Relaxed structures: Pa-3 PdAs2(110) on P63/mmc InSe(0001)

3 cells of PdAs2(110) on 11 of InSe(0001), with [1-11] along [5-4-10]; the film is strained by +3.6% and −2.8% in the plane and −0.4% along its normal. The learned potential PET-MAD placed the film on the substrate, for up to three pairs of terminations. DFT then relaxed up to 6 Å on each side of the interface, with the rest of the substrate held and the rest of the film rigid, and the same atoms of each slab alone.

The interface (72 As, 66 In, 36 Pd and 66 Se atoms), relaxed in r2SCAN+rVV10:
240
Lattice="-2.0128 10.4589 0 -14.0897 -3.4863 0 0 0 50.4" pbc="T T F"
Se -14.083 -1.156 6.84
Se -10.058 -1.156 6.84
Se -6.032 -1.156 6.84
Se -12.07 2.33 6.84
Se -8.045 2.33 6.84
Se -4.019 2.33 6.84
Se -14.083 5.816 6.84
Se -10.058 5.816 6.84
Se -6.032 5.816 6.84
Se -2.006 5.816 6.84
Se -4.019 9.303 6.84
In -12.071 -2.317 8.109
In -14.084 1.17 8.109
In -10.058 1.17 8.109
In -6.033 1.17 8.109
In -2.007 1.17 8.109
In -12.071 4.656 8.109
In -8.045 4.656 8.109
In -4.02 4.656 8.109
In -10.058 8.142 8.109
In -6.033 8.142 8.109
In -2.007 8.142 8.109
In -12.077 -2.324 10.907
In -14.09 1.162 10.907
In -10.064 1.162 10.907
In -6.038 1.162 10.907
In -2.013 1.162 10.907
In -12.077 4.648 10.907
In -8.051 4.648 10.907
In -4.026 4.648 10.907
In -10.064 8.135 10.907
In -6.038 8.135 10.907
In -2.013 8.135 10.907
Se -14.09 -1.162 12.175
Se -10.064 -1.162 12.175
Se -6.038 -1.162 12.175
Se -12.077 2.324 12.175
Se -8.051 2.324 12.175
Se -4.026 2.324 12.175
Se -14.09 5.811 12.175
Se -10.064 5.811 12.175
Se -6.038 5.81 12.175
Se -2.013 5.811 12.175
Se -4.026 9.297 12.175
Se -12.077 -2.324 15.304
Se -14.09 1.162 15.304
Se -10.064 1.162 15.304
Se -6.038 1.162 15.304
Se -2.013 1.162 15.304
Se -12.077 4.648 15.304
Se -8.051 4.648 15.304
Se -4.026 4.648 15.304
Se -10.064 8.135 15.304
Se -6.038 8.135 15.304
Se -2.013 8.135 15.304
In -14.09 -1.162 16.571
In -10.064 -1.162 16.571
In -6.038 -1.162 16.571
In -12.077 2.324 16.571
In -8.051 2.324 16.571
In -4.026 2.324 16.571
In -14.09 5.811 16.571
In -10.064 5.811 16.571
In -6.038 5.81 16.571
In -2.013 5.811 16.571
In -4.026 9.297 16.571
In -14.09 -1.162 19.362
In -10.064 -1.162 19.362
In -6.038 -1.162 19.362
In -12.077 2.324 19.362
In -8.051 2.324 19.362
In -4.026 2.324 19.362
In -14.09 5.811 19.362
In -10.064 5.811 19.362
In -6.038 5.81 19.362
In -2.013 5.811 19.362
In -4.026 9.297 19.362
Se -12.077 -2.324 20.63
Se -14.09 1.162 20.63
Se -10.064 1.162 20.63
Se -6.038 1.162 20.63
Se -2.013 1.162 20.63
Se -12.077 4.648 20.63
Se -8.051 4.648 20.63
Se -4.026 4.648 20.63
Se -10.064 8.135 20.63
Se -6.038 8.135 20.63
Se -2.013 8.135 20.63
Se -14.09 -1.162 23.759
Se -10.064 -1.162 23.759
Se -6.038 -1.162 23.759
Se -12.077 2.324 23.759
Se -8.051 2.324 23.759
Se -4.026 2.324 23.759
Se -14.09 5.811 23.759
Se -10.064 5.811 23.759
Se -6.038 5.81 23.759
Se -2.013 5.811 23.759
Se -4.026 9.297 23.759
In -12.083 -2.316 25.023
In -14.081 1.161 25.021
In -10.069 1.168 25.02
In -6.037 1.158 25.001
In -2.009 1.161 25.037
In -12.082 4.643 25.015
In -4.036 4.641 25.016
In -8.048 4.66 25.02
In -10.07 8.129 24.995
In -2.007 8.138 24.996
In -6.033 8.133 25.052
In -10.095 8.083 27.748
In -12.113 -2.268 27.805
In -5.986 1.092 27.762
In -14.07 1.165 27.806
In -10.086 1.206 27.805
In -1.994 1.163 27.847
In -12.094 4.637 27.79
In -4.076 4.56 27.791
In -8.03 4.724 27.805
In -1.951 8.126 27.755
In -6.002 8.113 27.881
Se -6.108 -1.218 29.046
Se -10.051 -1.145 29.007
Se -7.987 2.353 28.965
Se -2.062 5.782 28.959
Se -14.077 5.861 29.045
Se -12.092 2.343 29.146
Se -4.043 2.254 29.115
Se -10.101 5.787 29.068
Se -3.906 9.268 29.111
Se -14.105 -1.113 29.15
Se -5.998 5.782 29.172
As -3.972 -0.51 31.368
As -14.617 3.908 31.363
As -9.354 1.498 31.557
As -12.24 -1.999 32.076
As -3.477 3.953 32.093
As -8.723 6.282 32.086
Pd -3.659 9.637 32.236
Pd -13.853 -0.193 32.276
Pd -12.332 3.777 32.314
As -1.339 5.183 32.309
Pd -5.104 5.734 32.257
As -6.661 7.667 32.271
Pd -10.467 7.921 32.346
As -10.142 -0.788 32.357
Pd -7.006 1.495 32.378
As -1.311 1.511 33.072
As -6.618 3.872 33.079
As -15.565 5.328 33.116
As -12.027 6.134 33.076
As -4.828 0.756 33.239
As -10.159 3.096 33.198
Pd -3.29 2.541 34.21
Pd -8.614 4.877 34.209
Pd -14.049 7.12 34.199
As -7.365 -1.664 34.295
As -12.781 0.659 34.258
As -4.045 6.501 34.271
Pd -10.338 0.696 34.362
As -7.889 0.679 34.43
As -13.245 3.021 34.399
Pd -1.607 6.525 34.385
Pd -6.947 8.888 34.41
As -4.497 8.873 34.364
As -14.14 -2.404 35.163
As -5.41 3.443 35.185
As -10.771 5.742 35.173
As -10.601 -1.616 35.37
As -1.863 4.231 35.383
As -7.216 6.577 35.386
Pd -13.873 -0.158 36.364
As -5.1 -0.19 36.448
As -3.101 1.161 36.358
Pd -6.793 1.638 36.411
As -10.472 2.126 36.404
As -8.472 3.486 36.352
Pd -12.159 3.955 36.402
Pd -5.147 5.667 36.371
As -13.85 5.788 36.36
As -1.757 7.929 36.426
Pd -10.516 7.98 36.366
Pd -3.433 9.767 36.399
As -11.768 -1.027 37.405
As -3.046 4.783 37.405
As -8.413 7.107 37.405
As -8.253 -0.161 37.474
As -13.62 2.163 37.474
As -4.898 7.974 37.474
As -0.429 0.089 38.538
Pd -10.325 0.779 38.514
As -5.797 2.413 38.538
Pd -3.306 2.465 38.486
As -0.84 2.481 38.471
As -11.164 4.737 38.538
Pd -8.673 4.789 38.486
As -6.207 4.806 38.471
Pd -1.603 6.589 38.514
Pd -14.041 7.113 38.486
As -11.575 7.13 38.471
Pd -6.971 8.913 38.514
As -7.035 -0.611 39.522
As -12.403 1.714 39.522
As -3.681 7.524 39.522
As -3.564 0.235 39.736
As -8.932 2.559 39.736
As -14.299 4.883 39.736
As -12.164 -1.902 40.492
Pd -13.861 -0.11 40.491
As -3.442 3.908 40.492
Pd -5.139 5.701 40.491
As -8.81 6.232 40.492
Pd -10.507 8.025 40.491
As -10.125 -0.62 40.592
As -1.402 5.191 40.592
As -6.77 7.515 40.592
Pd -6.805 1.613 40.738
Pd -12.173 3.937 40.738
Pd -3.451 9.748 40.738
As -1.236 1.665 41.823
As -6.604 3.989 41.823
As -11.971 6.314 41.823
As -4.694 0.808 41.852
As -10.061 3.133 41.852
As -15.429 5.457 41.852
As -7.326 -1.705 42.594
As -12.694 0.62 42.594
Pd -10.233 0.732 42.572
Pd -3.317 2.765 42.595
Pd -8.685 5.089 42.595
As -3.972 6.43 42.594
Pd -1.511 6.542 42.572
Pd -14.052 7.413 42.595
Pd -6.879 8.866 42.572
As -7.863 0.703 42.89
As -13.23 3.027 42.89
As -4.508 8.838 42.89
As -13.672 -1.485 43.614
As -4.949 4.325 43.614
As -10.317 6.649 43.614

The strained slab of Pa-3 PdAs2(110) alone (72 As and 36 Pd atoms), relaxed in r2SCAN+rVV10:
108
Lattice="-2.0128 10.4589 0 -14.0897 -3.4863 0 0 0 25.6" pbc="T T F"
As -3.934 -0.638 6.602
As -9.302 1.686 6.602
As -14.669 4.011 6.602
As -12.21 -1.834 7.424
As -3.488 3.977 7.424
As -8.855 6.301 7.424
As -10.076 -0.517 7.606
As -1.354 5.293 7.606
As -6.721 7.618 7.606
Pd -13.866 -0.11 7.704
Pd -7.009 1.511 7.679
Pd -12.376 3.836 7.679
Pd -5.144 5.7 7.704
Pd -10.511 8.024 7.704
Pd -3.654 9.646 7.679
As -1.281 1.537 8.44
As -6.649 3.861 8.44
As -12.016 6.186 8.44
As -4.799 0.695 8.473
As -10.167 3.019 8.473
As -15.534 5.343 8.473
Pd -3.286 2.545 9.533
Pd -8.653 4.869 9.533
Pd -14.021 7.193 9.533
As -7.392 -1.625 9.656
As -12.759 0.699 9.656
Pd -10.327 0.744 9.738
As -4.037 6.51 9.656
Pd -1.605 6.555 9.738
Pd -6.973 8.879 9.738
As -7.879 0.733 9.758
As -13.247 3.057 9.758
As -4.525 8.868 9.758
As -14.129 -2.378 10.529
As -5.406 3.433 10.529
As -10.774 5.757 10.529
As -10.59 -1.565 10.731
As -1.868 4.245 10.731
As -7.236 6.569 10.731
Pd -13.876 -0.139 11.732
As -3.106 1.175 11.702
As -8.474 3.499 11.702
Pd -5.154 5.672 11.732
As -13.841 5.823 11.702
Pd -10.521 7.996 11.732
As -5.098 -0.185 11.786
Pd -6.785 1.647 11.761
As -10.466 2.139 11.786
Pd -12.152 3.972 11.761
As -1.744 7.95 11.786
Pd -3.43 9.782 11.761
As -11.769 -1.014 12.762
As -8.253 -0.148 12.832
As -13.621 2.177 12.832
As -3.046 4.797 12.762
As -8.414 7.121 12.762
As -4.899 7.987 12.832
Pd -3.306 2.478 13.844
As -0.841 2.495 13.828
Pd -8.674 4.802 13.844
As -6.208 4.819 13.828
Pd -14.041 7.127 13.844
As -11.576 7.143 13.828
As -0.43 0.102 13.895
Pd -10.326 0.792 13.872
As -5.798 2.427 13.895
As -11.165 4.751 13.895
Pd -1.604 6.602 13.872
Pd -6.971 8.927 13.872
As -7.036 -0.597 14.879
As -12.404 1.727 14.879
As -3.681 7.537 14.879
As -3.565 0.248 15.093
As -8.933 2.572 15.093
As -14.3 4.896 15.093
As -12.165 -1.889 15.85
Pd -13.862 -0.096 15.848
As -3.443 3.922 15.85
Pd -5.14 5.714 15.848
As -8.811 6.246 15.85
Pd -10.508 8.038 15.848
As -10.125 -0.607 15.95
As -1.403 5.204 15.95
As -6.771 7.528 15.95
Pd -6.806 1.626 16.095
Pd -12.174 3.95 16.095
Pd -3.451 9.761 16.095
As -4.694 0.822 17.21
As -1.237 1.679 17.18
As -10.062 3.146 17.21
As -6.605 4.003 17.18
As -15.429 5.47 17.21
As -11.972 6.327 17.18
Pd -10.234 0.745 17.929
Pd -1.512 6.555 17.929
Pd -6.88 8.88 17.929
As -7.327 -1.691 17.951
As -12.695 0.633 17.951
Pd -3.318 2.778 17.953
Pd -8.686 5.103 17.953
As -3.973 6.443 17.951
Pd -14.053 7.427 17.953
As -7.863 0.716 18.247
As -13.231 3.04 18.247
As -4.509 8.851 18.247
As -13.672 -1.472 18.972
As -4.95 4.338 18.972
As -10.318 6.663 18.972
